Relaxed structures: Pm-3n V3Sn(100) on Fd-3m C(100)

1 cell of V3Sn(100) on 4 of C(100), with [001] along [011]; the film is strained by +2.1% and +2.1% in the plane and −1.6% along its normal. The learned potential PET-MAD placed the film on the substrate, for up to three pairs of terminations. DFT then relaxed up to 6 Å on each side of the interface, with the rest of the substrate held and the rest of the film rigid, and the same atoms of each slab alone.

The interface (64 C, 8 H, 5 Sn and 15 V atoms), relaxed in r2SCAN+rVV10:
92
Lattice="5.0329 0 0 0 5.0329 0 0 0 40.32" pbc="T T F"
H 2.271 1.26 6.993
H 4.787 1.26 6.993
H 2.271 3.776 6.993
H 4.787 3.776 6.993
H 1.155 1.256 7.758
H 3.671 1.256 7.758
H 1.155 3.772 7.758
H 3.671 3.772 7.758
C 0.148 1.259 8.01
C 2.665 1.259 8.01
C 0.148 3.776 8.01
C 2.665 3.776 8.01
C 2.511 0.001 8.845
C 5.028 0.001 8.845
C 2.511 2.517 8.845
C 5.028 2.517 8.845
C 1.256 0 9.744
C 3.773 0 9.744
C 1.256 2.517 9.744
C 3.773 2.517 9.744
C 1.259 1.258 10.627
C 3.775 1.258 10.627
C 1.259 3.775 10.627
C 3.775 3.775 10.627
C 0 1.258 11.515
C 2.516 1.258 11.515
C 0 3.774 11.515
C 2.516 3.774 11.515
C 0 0 12.401
C 2.517 0 12.401
C 0 2.517 12.401
C 2.517 2.517 12.401
C 1.258 0 13.291
C 3.775 0 13.291
C 1.258 2.517 13.291
C 3.775 2.517 13.291
C 1.258 1.258 14.18
C 3.775 1.258 14.18
C 1.258 3.775 14.18
C 3.775 3.775 14.18
C 0 1.258 15.07
C 2.517 1.258 15.07
C 0 3.775 15.07
C 2.517 3.775 15.07
C 0 0 15.96
C 2.517 0 15.96
C 0 2.517 15.96
C 2.517 2.517 15.96
C 1.258 0 16.849
C 3.775 0 16.849
C 1.258 2.517 16.849
C 3.775 2.517 16.849
C 1.249 1.254 17.739
C 3.783 1.254 17.739
C 1.251 3.779 17.738
C 3.784 3.779 17.739
C 2.516 1.252 18.583
C 2.517 3.782 18.584
C 0 1.252 18.68
C 0.001 3.78 18.678
C 2.518 2.517 19.411
C 2.518 0.001 19.457
C 0.001 2.517 19.579
C 0.002 5.031 19.629
C 1.357 2.519 20.398
C 3.678 2.516 20.399
C 1.349 0.002 20.464
C 3.687 5.032 20.463
C 1.69 1.278 21.261
C 3.348 1.275 21.261
C 1.689 3.759 21.261
C 3.346 3.756 21.261
V 0 2.517 22.306
V 2.517 1.423 23.297
V 2.517 3.611 23.297
Sn 0.001 0 23.554
V 5.029 2.517 24.584
Sn 2.518 2.517 25.849
V 1.29 0 25.928
V 3.729 0.001 25.918
V 0.011 2.515 27.097
V 2.484 1.219 28.294
V 2.482 3.81 28.296
Sn 5.002 5.031 28.297
V 5.031 2.518 29.532
Sn 2.511 2.51 30.671
V 1.256 5.026 30.718
V 3.801 5.028 30.761
V 5.025 2.519 31.935
V 2.599 1.04 32.902
V 2.597 3.978 32.91
Sn 0.074 5.03 33.385

The strained slab of Pm-3n V3Sn(100) alone (5 Sn and 15 V atoms), relaxed in r2SCAN+rVV10:
20
Lattice="5.0329 0 0 0 5.0329 0 0 0 24" pbc="T T F"
V 4.682 2.51 6.479
Sn 0.308 5.026 7.303
V 2.792 1.273 7.634
V 2.792 3.747 7.634
V 0.086 2.51 8.624
V 3.86 5.026 9.787
Sn 2.64 2.51 10.004
V 1.419 5.026 9.97
V 0.144 2.508 11.185
V 2.485 1.212 12.346
V 2.482 3.803 12.348
Sn 5.003 5.024 12.349
V 5.031 2.512 13.584
Sn 2.511 2.503 14.723
V 1.256 5.019 14.77
V 3.801 5.021 14.813
V 5.026 2.512 15.987
V 2.599 1.034 16.955
V 2.598 3.971 16.962
Sn 0.075 5.023 17.437

The strained slab of Pm-3n V3Sn(100) alone (5 Sn and 15 V atoms), relaxed in r2SCAN+rVV10:
20
Lattice="5.0329 0 0 0 5.0329 0 0 0 24" pbc="T T F"
Sn 5.029 3.787 6.527
V 2.514 2.786 7.049
V 2.512 4.794 7.05
V 5.029 1.27 7.971
V 1.229 3.795 9.167
V 3.798 3.792 9.168
Sn 2.512 1.277 9.284
V 5.029 1.276 10.418
V 2.514 2.573 11.655
Sn 5.032 3.792 11.654
V 2.518 5.014 11.656
V 5.027 1.276 12.843
Sn 2.511 1.273 13.991
V 1.301 3.788 14.104
V 3.723 3.788 14.1
V 5.031 1.277 15.351
V 2.51 0.095 16.375
V 2.511 2.465 16.369
Sn 5.026 3.794 16.623
V 5.028 1.277 17.422
